Relaxed surfaces of ZrHfAl19B42 (Pm)

Miller indices refer to the conventional cell with roughly a = 7.9 Å, b = 10.0 Å, c = 7.9 Å, beta = 119.9°. A slab's termination, or an adsorbate's site, needn't be the most stable one. Unless it was free, the lattice is the bulk crystal's, which may come from another functional.

A (010) slab (38 Al, 84 B, 2 Hf and 2 Zr atoms), relaxed in r2SCAN with the first 63 atoms held:
126
Lattice="7.9141 0 0 -3.9456 6.8779 0 0 0 33.4416" pbc="T T F"
Al 2.809 0.971 12.519
Al 5.678 1.974 12.519
Hf 0.581 2.955 12.519
Al 3.383 3.957 12.519
Al -1.688 4.91 12.519
Al 1.154 5.864 12.519
Zr 3.959 6.866 12.519
B 4.514 0.662 14.245
B 3.971 2.285 14.243
B 5.081 3.59 14.249
B -0.539 6.233 14.249
B 6.202 0.328 14.3
B 1.14 1.307 14.322
B -0.565 1.646 14.322
B 2.283 2.621 14.288
B -1.134 3.296 14.282
B 1.704 4.253 14.303
B 0.008 4.601 14.284
B 4.533 5.221 14.299
B 2.833 5.569 14.314
B -2.237 6.529 14.295
Al 0 0.003 15.902
Al 2.823 0.982 15.881
Al 5.663 1.966 15.881
Al 0.572 2.944 15.903
Al 3.396 3.935 15.883
Al -1.686 4.912 15.882
Al 1.144 5.89 15.883
B 6.224 0.325 17.539
B 4.527 0.652 17.539
B 1.133 1.314 17.539
B -0.562 1.634 17.539
B 3.96 2.296 17.539
B 2.262 2.623 17.539
B -1.122 3.268 17.539
B 5.099 3.607 17.539
B 1.704 4.263 17.539
B 0.006 4.584 17.539
B 4.535 5.243 17.539
B 2.838 5.564 17.539
B -0.559 6.221 17.539
B -2.252 6.559 17.539
Al 0 0.003 19.176
Al 2.823 0.982 19.197
Al 5.663 1.966 19.197
Al 0.572 2.944 19.175
Al 3.396 3.935 19.195
Al -1.686 4.912 19.196
Al 1.144 5.89 19.195
B 6.202 0.328 20.778
B 4.514 0.662 20.833
B 1.14 1.307 20.756
B -0.565 1.646 20.756
B 3.971 2.285 20.835
B 2.283 2.621 20.79
B -1.134 3.296 20.796
B 5.081 3.59 20.829
B 1.704 4.253 20.775
B 0.008 4.601 20.794
B 4.533 5.221 20.779
B 2.833 5.569 20.764
B -0.539 6.233 20.829
B -2.237 6.529 20.783
B 6.216 0.331 7.602
B 4.523 0.655 7.646
B 1.142 1.305 7.564
B -0.57 1.637 7.563
B 3.963 2.287 7.648
B 2.27 2.611 7.609
B -1.125 3.273 7.613
B 1.709 4.26 7.613
B 0.005 4.587 7.617
B 4.536 5.232 7.609
B 2.831 5.56 7.606
B -2.248 6.546 7.606
B 5.09 3.602 7.65
B -0.55 6.218 7.65
Al -0.003 0.014 9.017
Al 0.574 2.924 9.021
Al 2.811 0.974 9.082
Al 5.675 1.966 9.082
Al 3.389 3.934 9.083
Al -1.688 4.911 9.086
Al 1.153 5.89 9.082
B 6.193 0.328 10.808
B 1.147 1.304 10.76
B -0.572 1.648 10.759
B 2.293 2.621 10.826
B -1.141 3.3 10.832
B 1.709 4.258 10.803
B 0.004 4.61 10.824
B 4.537 5.212 10.804
B 2.829 5.564 10.785
B -2.23 6.524 10.816
B 4.511 0.663 10.888
B 3.975 2.284 10.893
B 5.08 3.587 10.873
B -0.538 6.236 10.872
Hf 0.577 2.953 22.543
Zr 3.965 6.866 22.542
Al 2.824 0.969 22.565
Al 5.668 1.973 22.565
Al 3.395 3.95 22.566
Al -1.685 4.91 22.566
Al 1.149 5.867 22.566
B 4.515 0.662 24.22
B 3.972 2.284 24.212
B 5.083 3.588 24.239
B 0.002 4.61 24.24
B -0.539 6.234 24.239
B 6.194 0.329 24.28
B 1.154 1.305 24.296
B -0.576 1.647 24.297
B 2.293 2.619 24.264
B -1.141 3.294 24.254
B 1.71 4.26 24.275
B 4.539 5.211 24.262
B 2.827 5.56 24.291
B -2.228 6.53 24.268
Al 2.829 0.973 25.97
Al 5.651 1.976 25.969
Al 0.572 2.955 25.96
Al 3.395 3.928 25.98
Al -1.688 4.909 25.965
Al 1.133 5.897 25.978
Al 3.963 6.874 25.962

A (010) slab (38 Al, 84 B, 2 Hf and 2 Zr atoms), relaxed in r2SCAN with the first 63 atoms held:
126
Lattice="7.9141 0 0 -3.9456 6.8779 0 0 0 33.3547" pbc="T T F"
B 6.224 0.325 12.519
B 4.527 0.652 12.519
B 1.133 1.314 12.519
B -0.562 1.634 12.519
B 3.96 2.296 12.519
B 2.262 2.623 12.519
B -1.122 3.268 12.519
B 5.099 3.607 12.519
B 1.704 4.263 12.519
B 0.006 4.584 12.519
B 4.535 5.243 12.519
B 2.838 5.564 12.519
B -0.559 6.221 12.519
B -2.252 6.559 12.519
Al 0 0.003 14.156
Al 2.823 0.982 14.178
Al 5.663 1.966 14.178
Al 0.572 2.944 14.156
Al 3.396 3.935 14.176
Al -1.686 4.912 14.177
Al 1.144 5.89 14.176
B 1.14 1.307 15.737
B -0.565 1.646 15.737
B 2.833 5.569 15.744
B 6.202 0.328 15.758
B 4.514 0.662 15.813
B 3.971 2.285 15.816
B 2.283 2.621 15.771
B -1.134 3.296 15.776
B 5.081 3.59 15.809
B 1.704 4.253 15.756
B 0.008 4.601 15.775
B 4.533 5.221 15.76
B -0.539 6.233 15.809
B -2.237 6.529 15.764
Al 2.809 0.971 17.539
Al 5.678 1.974 17.539
Hf 0.581 2.955 17.539
Al 3.383 3.957 17.539
Al -1.688 4.91 17.539
Al 1.154 5.864 17.539
Zr 3.959 6.866 17.539
B 6.202 0.328 19.32
B 4.514 0.662 19.265
B 1.14 1.307 19.341
B -0.565 1.646 19.341
B 3.971 2.285 19.262
B 2.283 2.621 19.307
B -1.134 3.296 19.302
B 5.081 3.59 19.269
B 1.704 4.253 19.322
B 0.008 4.601 19.303
B 4.533 5.221 19.318
B 2.833 5.569 19.334
B -0.539 6.233 19.269
B -2.237 6.529 19.314
Al 0 0.003 20.921
Al 2.823 0.982 20.9
Al 5.663 1.966 20.9
Al 0.572 2.944 20.922
Al 3.396 3.935 20.902
Al -1.686 4.912 20.901
Al 1.144 5.89 20.902
Al 2.785 1.013 7.339
Al -1.678 4.925 7.307
Al 5.693 1.983 7.366
Zr 3.943 6.799 7.426
Hf 0.593 3.048 7.487
Al 3.524 3.815 7.455
Al 0.993 6.03 7.451
B 1.132 1.302 9.237
B -0.554 1.647 9.243
B 6.216 0.318 9.264
B 4.509 0.659 9.281
B 3.98 2.287 9.267
B 2.275 2.632 9.266
B -1.121 3.302 9.266
B 5.086 3.588 9.291
B 1.698 4.253 9.341
B 0.02 4.6 9.314
B 4.522 5.227 9.298
B 2.844 5.576 9.33
B -0.544 6.236 9.291
B -2.251 6.524 9.251
Al 2.811 0.975 10.842
Al 5.677 1.97 10.846
Al -1.689 4.914 10.847
Al 0.006 0.008 10.856
Al 0.57 2.937 10.869
Al 3.394 3.934 10.865
Al 1.15 5.896 10.868
B 6.22 0.329 22.385
B 4.527 0.655 22.437
B 1.135 1.311 22.402
B 3.96 2.293 22.364
B -1.123 3.273 22.381
B 5.096 3.606 22.438
B 1.706 4.261 22.387
B 4.533 5.239 22.386
B -0.555 6.221 22.364
B -0.562 1.636 22.484
B 2.265 2.617 22.457
B 0.008 4.586 22.46
B 2.835 5.564 22.467
B -2.251 6.553 22.456
Al 6.216 0.335 24.484
Al 1.119 1.315 24.496
Al 3.948 2.296 24.468
Al -1.129 3.274 24.481
Al 1.695 4.265 24.486
Al 4.52 5.246 24.484
Al -0.565 6.224 24.468
B 7.905 0.004 25.819
B 2.82 0.985 25.801
B 5.645 1.97 25.803
B 0.562 2.953 25.815
B 3.39 3.933 25.805
B -1.697 4.916 25.803
B 1.13 5.901 25.804
B 4.513 0.659 25.851
B -0.573 1.643 25.872
B 2.258 2.625 25.861
B 5.084 3.606 25.852
B -0.002 4.591 25.859
B 2.826 5.573 25.865
B -2.257 6.554 25.86

A (12-1) slab (57 Al, 126 B, 3 Hf and 3 Zr atoms), relaxed in r2SCAN with the first 78 atoms held:
189
Lattice="7.9407 0 0 0.0302 16.9923 0 0 0 28.5018" pbc="T T F"
B 3.968 1.124 11.843
Al 7.943 3.934 11.815
B 3.989 6.739 11.767
B 5.672 0.857 12.039
B 7.369 6.208 12.135
B 5.687 12.257 12.146
Al 1.718 15.024 12.055
Al 3.409 9.09 12.231
B 1.143 5.925 12.315
B 7.397 11.967 12.316
B 1.123 0.333 12.422
Al 5.105 3.158 12.407
B 2.827 0.065 12.619
Al 6.822 14.248 12.648
B 4.536 5.401 12.722
B 2.832 11.45 12.708
Al 0.592 8.29 12.817
B 6.239 5.136 12.902
B 4.537 11.176 12.904
Al 2.261 2.368 12.987
B 6.255 16.529 13.006
B 7.949 10.626 13.243
Al 3.988 13.461 13.223
B 7.959 16.271 13.194
B 1.701 4.597 13.288
Al 5.656 7.489 13.404
B 1.694 10.38 13.431
B 3.411 4.347 13.513
Al 7.368 1.573 13.569
B 3.423 15.739 13.584
B 5.13 9.843 13.824
Al 1.15 12.662 13.784
B 5.12 15.479 13.775
B 6.788 3.817 13.887
Hf 2.85 6.717 13.969
B 6.815 9.594 14.002
Al 4.533 0.781 14.15
B 0.552 3.548 14.089
B 0.589 14.955 14.158
B 2.288 9.094 14.414
Al 6.247 11.871 14.361
B 2.282 14.688 14.354
B 3.964 3.059 14.512
Zr 7.925 5.932 14.544
B 3.989 8.823 14.614
B 5.649 2.805 14.69
B 5.69 14.165 14.737
Al 1.718 16.981 14.727
Al 3.413 11.076 14.944
B 7.388 13.904 14.928
B 7.369 8.312 15.008
B 1.144 2.268 15.082
Al 5.118 5.162 15.108
B 1.143 8.054 15.223
B 2.83 2.024 15.266
B 2.852 13.372 15.317
Al 6.822 16.181 15.288
Al 0.578 10.283 15.524
B 4.555 13.115 15.506
B 6.243 1.48 15.619
B 4.536 7.508 15.6
Al 2.245 4.36 15.695
B 0.004 1.208 15.816
B 6.239 7.257 15.798
B 7.954 12.586 15.893
Al 3.988 15.396 15.864
Al 5.673 9.493 16.105
B 1.717 12.318 16.089
B 3.384 0.677 16.184
B 1.701 6.726 16.196
Al 7.364 3.559 16.281
B 5.098 0.394 16.365
B 3.411 6.437 16.366
B 5.109 11.795 16.472
Al 1.15 14.619 16.457
Al 2.836 8.717 16.698
B 6.813 11.527 16.668
B 6.788 5.919 16.758
B 4.566 1.813 7.705
B 6.161 1.495 7.802
B 1.777 0.875 8.172
Al 5.622 3.64 8.219
B 3.409 0.629 8.263
Al 0.138 2.194 8.351
Al 7.4 14.847 8.369
Al 2.838 2.832 8.504
B 6.828 0.091 8.607
B 5.114 6.002 8.662
B 6.74 5.696 8.767
B 0.607 16.814 8.801
Al 4.582 14.047 8.91
B 2.302 5.106 9.095
B 3.94 4.875 9.23
Al 6.201 7.859 9.169
B 4.006 16.234 9.182
B 5.706 16.02 9.414
B 7.392 4.255 9.519
Al 3.369 7.085 9.466
B 5.717 10.205 9.512
Al 1.305 10.556 9.467
Al 1.707 13.259 9.503
Al 0.659 6.368 9.614
B 7.306 9.854 9.559
B 1.131 3.989 9.68
Al 5.129 1.222 9.755
Hf 6.858 12.27 9.795
B 1.177 15.473 9.804
B 2.884 9.293 9.955
B 2.862 15.209 10
B 4.539 3.548 10.229
B 4.541 9.166 10.192
Al 2.257 0.455 10.277
Zr 3.919 11.496 10.304
B 6.238 3.267 10.402
B 0.043 8.538 10.439
B 6.287 14.706 10.438
B 1.704 8.275 10.611
B 1.701 2.705 10.715
B 0.025 14.436 10.652
Al 5.684 5.516 10.768
Al 7.421 16.726 10.844
B 3.397 2.47 10.929
B 3.422 13.905 11.038
B 5.141 7.877 11.182
B 5.133 13.598 11.163
B 6.807 1.924 11.3
Al 2.797 4.721 11.252
B 6.827 7.599 11.331
B 0.57 1.66 11.477
Al 4.563 15.87 11.466
B 2.287 7.013 11.608
B 0.576 13.058 11.557
Al 6.31 9.926 11.7
B 2.292 12.81 11.78
B 0.576 16.838 16.743
Al 4.466 2.726 16.81
B 0.553 5.647 16.92
B 2.291 16.564 16.929
B 2.273 10.988 17.021
Al 6.218 13.772 17.056
B 3.957 5.052 17.179
B 3.974 10.728 17.204
B 5.643 4.779 17.335
Al 0.046 7.934 17.259
B 5.677 16.031 17.328
B 7.385 15.737 17.487
B 7.388 10.181 17.581
Al 5.097 7.136 17.739
Al 3.375 12.974 17.724
B 1.142 9.946 17.787
B 1.138 4.367 17.896
B 2.835 15.224 17.923
B 2.8 4.112 18.064
B 4.548 9.38 18.1
B 4.508 14.956 18.133
Hf 6.851 1.163 18.175
Al 0.575 12.197 18.229
B 6.247 3.48 18.309
B 6.247 9.105 18.284
B 7.908 3.332 18.545
B 7.939 14.41 18.518
Zr 3.934 0.401 18.665
Al 5.65 11.429 18.744
B 1.687 14.158 18.735
B 1.715 8.661 18.822
Al 2.18 6.279 18.878
B 5.075 2.452 18.994
B 3.473 2.807 18.954
Al 7.42 5.561 19.046
B 3.391 8.399 18.987
Al 1.152 16.351 18.976
Al 1.528 2.055 19.084
B 5.084 13.607 19.116
Al 4.577 4.793 19.336
B 6.849 7.788 19.3
B 6.777 13.371 19.313
B 0.549 7.548 19.418
Al 6.201 15.559 19.555
B 4.043 6.951 19.735
B 2.25 12.778 19.684
B 5.67 6.655 19.853
B 3.924 12.499 19.864
Al 7.949 9.805 19.999
Al 2.707 10.501 20.09
B 7.361 11.988 20.243
Al 5.151 8.979 20.289
B 1.051 11.758 20.332
B 4.623 11.15 20.699
B 6.201 10.827 20.803
